Relaxed structures from a DFT study of the reaction Br* + H* → HBr(g) (recombinative desorption) at two neighbouring rebonded atoms at a step's foot (Si-Br and Si-H) on otherwise H-covered Si(001)-2×1 with rebonded SB steps

They can include metastable forms and reference structures, such as a clean host or a free molecule. Learned potentials proposed many of the starting structures, and made any amorphous part.

A slab (BrH91Si204), relaxed in r2SCAN+rVV10 with the first 128 atoms held:
296
Lattice="15.3748 0 0 0 30.7495 0 0 0 22.5" pbc="T T F"
H 1.922 0.789 6
H 5.766 0.789 6
H 9.609 0.789 6
H 13.453 0.789 6
H 1.922 3.055 6
H 5.766 3.055 6
H 9.609 3.055 6
H 13.453 3.055 6
H 1.922 4.633 6
H 5.766 4.633 6
H 9.609 4.633 6
H 13.453 4.633 6
H 1.922 6.899 6
H 5.766 6.899 6
H 9.609 6.899 6
H 13.453 6.899 6
H 1.922 8.476 6
H 5.766 8.476 6
H 9.609 8.476 6
H 13.453 8.476 6
H 1.922 10.742 6
H 5.766 10.742 6
H 9.609 10.742 6
H 13.453 10.742 6
H 1.922 12.32 6
H 5.766 12.32 6
H 9.609 12.32 6
H 13.453 12.32 6
H 1.922 14.586 6
H 5.766 14.586 6
H 9.609 14.586 6
H 13.453 14.586 6
H 1.922 16.164 6
H 5.766 16.164 6
H 9.609 16.164 6
H 13.453 16.164 6
H 1.922 18.43 6
H 5.766 18.43 6
H 9.609 18.43 6
H 13.453 18.43 6
H 1.922 20.007 6
H 5.766 20.007 6
H 9.609 20.007 6
H 13.453 20.007 6
H 1.922 22.273 6
H 5.766 22.273 6
H 9.609 22.273 6
H 13.453 22.273 6
H 1.922 23.851 6
H 5.766 23.851 6
H 9.609 23.851 6
H 13.453 23.851 6
H 1.922 26.117 6
H 5.766 26.117 6
H 9.609 26.117 6
H 13.453 26.117 6
H 1.922 27.695 6
H 5.766 27.695 6
H 9.609 27.695 6
H 13.453 27.695 6
H 1.922 29.961 6
H 5.766 29.961 6
H 9.609 29.961 6
H 13.453 29.961 6
Si 1.922 1.922 6.968
Si 5.766 1.922 6.968
Si 9.609 1.922 6.968
Si 13.453 1.922 6.968
Si 1.922 5.766 6.968
Si 5.766 5.766 6.968
Si 9.609 5.766 6.968
Si 13.453 5.766 6.968
Si 1.922 9.609 6.968
Si 5.766 9.609 6.968
Si 9.609 9.609 6.968
Si 13.453 9.609 6.968
Si 1.922 13.453 6.968
Si 5.766 13.453 6.968
Si 9.609 13.453 6.968
Si 13.453 13.453 6.968
Si 1.922 17.297 6.968
Si 5.766 17.297 6.968
Si 9.609 17.297 6.968
Si 13.453 17.297 6.968
Si 1.922 21.14 6.968
Si 5.766 21.14 6.968
Si 9.609 21.14 6.968
Si 13.453 21.14 6.968
Si 1.922 24.984 6.968
Si 5.766 24.984 6.968
Si 9.609 24.984 6.968
Si 13.453 24.984 6.968
Si 1.922 28.828 6.968
Si 5.766 28.828 6.968
Si 9.609 28.828 6.968
Si 13.453 28.828 6.968
Si 0 1.922 8.327
Si 3.844 1.922 8.327
Si 7.687 1.922 8.327
Si 11.531 1.922 8.327
Si 0 5.766 8.327
Si 3.844 5.766 8.327
Si 7.687 5.766 8.327
Si 11.531 5.766 8.327
Si 0 9.609 8.327
Si 3.844 9.609 8.327
Si 7.687 9.609 8.327
Si 11.531 9.609 8.327
Si 0 13.453 8.327
Si 3.844 13.453 8.327
Si 7.687 13.453 8.327
Si 11.531 13.453 8.327
Si 0 17.297 8.327
Si 3.844 17.297 8.327
Si 7.687 17.297 8.327
Si 11.531 17.297 8.327
Si 0 21.14 8.327
Si 3.844 21.14 8.327
Si 7.687 21.14 8.327
Si 11.531 21.14 8.327
Si 0 24.984 8.327
Si 3.844 24.984 8.327
Si 7.687 24.984 8.327
Si 11.531 24.984 8.327
Si 0 28.828 8.327
Si 3.844 28.828 8.327
Si 7.687 28.828 8.327
Si 11.531 28.828 8.327
Si 0 3.844 9.63
Si 3.844 3.844 9.63
Si 7.688 3.844 9.63
Si 11.531 3.844 9.63
Si 3.862 11.526 9.615
Si 7.668 11.527 9.614
Si 11.552 11.526 9.615
Si 15.355 11.526 9.616
Si 3.863 26.911 9.616
Si 7.668 26.911 9.616
Si 11.551 26.911 9.616
Si 15.355 26.911 9.616
Si 3.868 15.381 9.669
Si 7.662 15.381 9.669
Si 11.556 15.381 9.669
Si 15.35 15.38 9.669
Si 3.877 19.218 9.711
Si 7.654 19.218 9.711
Si 11.564 19.218 9.711
Si 15.342 19.218 9.711
Si 3.869 23.057 9.669
Si 7.662 23.057 9.669
Si 11.556 23.057 9.669
Si 15.35 23.056 9.669
Si 3.844 7.717 9.794
Si 7.685 7.717 9.793
Si 11.534 7.717 9.794
Si 15.373 7.718 9.795
Si 3.846 30.719 9.795
Si 7.685 30.719 9.795
Si 11.533 30.719 9.795
Si 15.373 30.719 9.795
Si 1.922 3.844 10.944
Si 5.766 3.844 10.945
Si 9.609 3.844 10.945
Si 13.453 3.844 10.944
Si 1.922 11.497 10.87
Si 9.609 11.5 10.868
Si 1.922 26.94 10.869
Si 9.609 26.94 10.869
Si 5.767 11.583 10.956
Si 13.453 11.58 10.959
Si 1.922 15.381 10.953
Si 9.61 15.383 10.952
Si 1.922 19.218 11.006
Si 9.609 19.219 11.006
Si 1.922 23.056 10.953
Si 9.609 23.056 10.953
Si 5.766 26.857 10.958
Si 13.453 26.857 10.958
Si 5.765 15.43 11.073
Si 13.453 15.428 11.073
Si 5.765 23.009 11.073
Si 13.453 23.009 11.073
Si 1.922 7.757 11.235
Si 5.765 7.772 11.242
Si 9.61 7.752 11.231
Si 13.453 7.777 11.246
Si 5.766 19.219 11.174
Si 13.453 19.219 11.174
Si 1.922 30.679 11.234
Si 5.766 30.66 11.245
Si 9.609 30.68 11.234
Si 13.453 30.659 11.245
Si 1.922 13.394 12.162
Si 9.61 13.396 12.161
Si 1.922 25.043 12.161
Si 9.609 25.043 12.161
Si 5.763 13.473 12.338
Si 13.452 13.47 12.339
Si 1.922 17.269 12.304
Si 9.61 17.27 12.305
Si 1.922 21.168 12.304
Si 9.609 21.168 12.304
Si 5.766 24.967 12.338
Si 13.453 24.967 12.338
Si 1.922 2.01 12.429
Si 5.766 2.004 12.427
Si 9.609 2.01 12.429
Si 13.453 2.004 12.426
Si 1.922 5.677 12.429
Si 5.766 5.683 12.429
Si 9.609 5.676 12.431
Si 13.453 5.684 12.427
Si 1.923 9.849 12.527
Si 9.619 9.844 12.518
Si 1.922 28.588 12.525
Si 9.609 28.588 12.525
Si 5.756 9.874 12.551
Si 13.451 9.879 12.56
Si 5.765 17.273 12.557
Si 13.453 17.272 12.556
Si 5.766 21.165 12.556
Si 13.453 21.165 12.556
Si 5.766 28.558 12.559
Si 13.453 28.558 12.559
Si -0.002 2.638 13.641
Si 3.845 2.638 13.642
Si 7.686 2.64 13.642
Si 11.533 2.638 13.642
Si 3.845 5.05 13.643
Si 11.533 5.049 13.643
Si 15.373 5.049 13.642
Si 7.686 5.051 13.646
Si 0.062 13.133 13.568
Si 3.781 13.134 13.569
Si 7.749 13.147 13.565
Si 11.468 13.133 13.57
Si 0.063 25.303 13.567
Si 3.781 25.303 13.567
Si 7.75 25.304 13.567
Si 11.469 25.303 13.567
Si 0.023 10.635 13.737
Si 3.82 10.636 13.741
Si 7.71 10.641 13.703
Si 11.507 10.635 13.742
Si 0.024 27.802 13.736
Si 3.82 27.802 13.736
Si 7.711 27.802 13.736
Si 11.507 27.802 13.736
Si 0.116 17.181 13.804
Si 3.728 17.181 13.804
Si 7.803 17.182 13.804
Si 11.416 17.181 13.804
Si 0.116 21.256 13.804
Si 3.728 21.256 13.804
Si 7.803 21.257 13.804
Si 11.416 21.257 13.804
Si 0.712 15.067 14.901
Si 3.132 15.068 14.902
Si 8.401 15.072 14.906
Si 10.821 15.068 14.903
Si 0.712 23.37 14.9
Si 3.132 23.37 14.9
Si 8.399 23.37 14.9
Si 10.819 23.37 14.9
H -0.001 2.112 15.039
H 3.844 2.111 15.039
H 7.686 2.111 15.039
H 11.532 2.111 15.039
H -0.001 5.576 15.039
H 3.844 5.576 15.04
H 7.687 5.577 15.043
H 11.533 5.575 15.041
Si 0.715 19.219 14.98
Si 3.129 19.219 14.981
Si 8.402 19.22 14.981
Si 10.817 19.219 14.981
H 0.039 10.144 15.147
H 3.81 10.14 15.148
H 11.489 10.14 15.149
H 0.039 28.293 15.146
H 3.804 28.293 15.146
H 7.727 28.293 15.146
H 11.492 28.293 15.146
Br 7.73 9.872 15.824
H 0.226 15.068 16.314
H 3.617 15.068 16.315
H 7.912 15.067 16.317
H 11.306 15.068 16.315
H 0.227 23.369 16.313
H 3.617 23.369 16.313
H 7.914 23.37 16.313
H 11.304 23.369 16.313
H 0.221 19.219 16.39
H 3.623 19.218 16.39
H 7.909 19.219 16.39
H 11.31 19.219 16.39
